Relaxed structures from a DFT study of an SnS-type monolayer of SnSe; at +2% biaxial strain

They can include metastable forms, forms that only their symmetry keeps from distorting, and reference structures, such as a clean host or a free molecule. Many lattices were held, and may come from another functional.

A free-standing sheet (2 Se and 2 Sn atoms), relaxed in r2SCAN+rVV10:
4
Lattice="4.5709 0 0 0 4.2593 0 0 0 17" pbc="T T F"
Sn 2.493 2.13 7.134
Se 0.207 0 7.213
Se 2.493 2.13 9.787
Sn 0.207 0 9.866

A free-standing sheet (2 Se and 2 Sn atoms), relaxed in r2SCAN+rVV10:
4
Lattice="4.5709 0 0 0 4.2593 0 0 0 17" pbc="T T F"
Sn 2.71 2.129 7.042
Se 4.56 0 7.261
Se 2.275 2.13 9.697
Sn 0.426 0 9.916

A free-standing sheet (2 Se and 2 Sn atoms), relaxed in r2SCAN+rVV10:
4
Lattice="4.5709 0 0 0 4.2593 0 0 0 17" pbc="T T F"
Sn 2.169 2.13 7.059
Se 0.25 0 7.266
Se 2.45 2.13 9.734
Sn 0.532 0 9.941

A free-standing sheet (2 Se and 2 Sn atoms), relaxed in r2SCAN+rVV10:
4
Lattice="4.5709 0 0 0 4.2593 0 0 0 17" pbc="T T F"
Sn 2.493 2.286 7.106
Se 0.207 4.103 7.245
Se 2.493 1.973 9.755
Sn 0.207 0.156 9.894

A free-standing sheet (2 Se and 2 Sn atoms), relaxed in r2SCAN+rVV10 while held at one point of the path of reversal:
4
Lattice="4.5709 0 0 0 4.2593 0 0 0 17" pbc="T T F"
Sn 2.169 2.127 7.04
Se 0.251 0.002 7.243
Se 2.449 2.131 9.716
Sn 0.532 4.258 9.918

A free-standing sheet (2 Se and 2 Sn atoms), relaxed in r2SCAN:
4
Lattice="4.7007 0 0 0 4.2412 0 0 0 17" pbc="T T F"
Se 0.213 0 7.205
Sn 2.564 2.121 7.152
Sn 0.213 0 9.848
Se 2.564 2.121 9.795

A free-standing sheet (2 Se and 2 Sn atoms), relaxed in r2SCAN:
4
Lattice="4.7007 0 0 0 4.2412 0 0 0 17" pbc="T T F"
Sn 2.819 2.121 7.038
Se 4.657 0 7.273
Se 2.307 2.121 9.685
Sn 0.47 0 9.92

A free-standing sheet (2 Se and 2 Sn atoms), relaxed in r2SCAN:
4
Lattice="4.7007 0 0 0 4.2412 0 0 0 17" pbc="T T F"
Sn 2.164 2.121 7.045
Se 0.28 0 7.275
Se 2.497 2.121 9.725
Sn 0.613 0 9.955

A free-standing sheet (2 Se and 2 Sn atoms), relaxed in r2SCAN:
4
Lattice="4.7007 0 0 0 4.2412 0 0 0 17" pbc="T T F"
Sn 2.564 2.297 7.118
Se 0.213 4.064 7.245
Se 2.564 1.944 9.755
Sn 0.213 0.177 9.882

A free-standing sheet (2 Se and 2 Sn atoms), relaxed in r2SCAN while held at one point of the path of reversal:
4
Lattice="4.7007 0 0 0 4.2412 0 0 0 17" pbc="T T F"
Sn 2.163 2.12 7.024
Se 0.279 0 7.254
Se 2.498 2.121 9.704
Sn 0.614 0 9.935

A free-standing sheet (2 Se and 2 Sn atoms), relaxed in PBEsol:
4
Lattice="4.3211 0 0 0 4.322 0 0 0 17" pbc="T T F"
Se 0.1 0.007 7.15
Sn 2.453 2.152 7.14
Se 2.261 2.167 9.816
Sn 0.291 4.318 9.826

A free-standing sheet (2 Se and 2 Sn atoms), relaxed in PBEsol:
4
Lattice="4.3211 0 0 0 4.322 0 0 0 17" pbc="T T F"
Se 0.196 0 7.156
Sn 2.357 2.161 7.168
Sn 0.196 0 9.832
Se 2.357 2.161 9.844

A free-standing sheet (2 Se and 2 Sn atoms), relaxed in PBEsol:
4
Lattice="4.3211 0 0 0 4.322 0 0 0 17" pbc="T T F"
Sn 2.357 2.257 7.157
Se 0.196 4.226 7.167
Sn 0.196 0.096 9.843
Se 2.357 2.065 9.833

A free-standing sheet (2 Se and 2 Sn atoms), relaxed in PBEsol while held at one point of the path of reversal:
4
Lattice="4.3211 0 0 0 4.322 0 0 0 17" pbc="T T F"
Sn 2.356 2.256 7.139
Se 0.196 4.226 7.15
Sn 0.197 0.096 9.825
Se 2.357 2.066 9.815

A free-standing sheet (2 Se and 2 Sn atoms), relaxed in LDA:
4
Lattice="4.2813 0 0 0 4.2821 0 0 0 17" pbc="T T F"
Sn 2.426 2.132 7.136
Se 0.104 0.007 7.161
Se 2.244 2.147 9.798
Sn 0.284 4.278 9.823

A free-standing sheet (2 Se and 2 Sn atoms), relaxed in LDA:
4
Lattice="4.2813 0 0 0 4.2821 0 0 0 17" pbc="T T F"
Se 0.194 0 7.172
Sn 2.335 2.141 7.167
Sn 0.194 0 9.833
Se 2.335 2.141 9.828

A free-standing sheet (2 Se and 2 Sn atoms), relaxed in LDA:
4
Lattice="4.2813 0 0 0 4.2821 0 0 0 17" pbc="T T F"
Sn 2.335 2.232 7.157
Se 0.194 4.191 7.182
Sn 0.194 0.091 9.843
Se 2.335 2.05 9.818

A free-standing sheet (2 Se and 2 Sn atoms), relaxed in LDA while held at one point of the path of reversal:
4
Lattice="4.2813 0 0 0 4.2821 0 0 0 17" pbc="T T F"
Sn 2.334 2.231 7.136
Se 0.194 4.192 7.161
Sn 0.195 0.09 9.823
Se 2.335 2.051 9.797
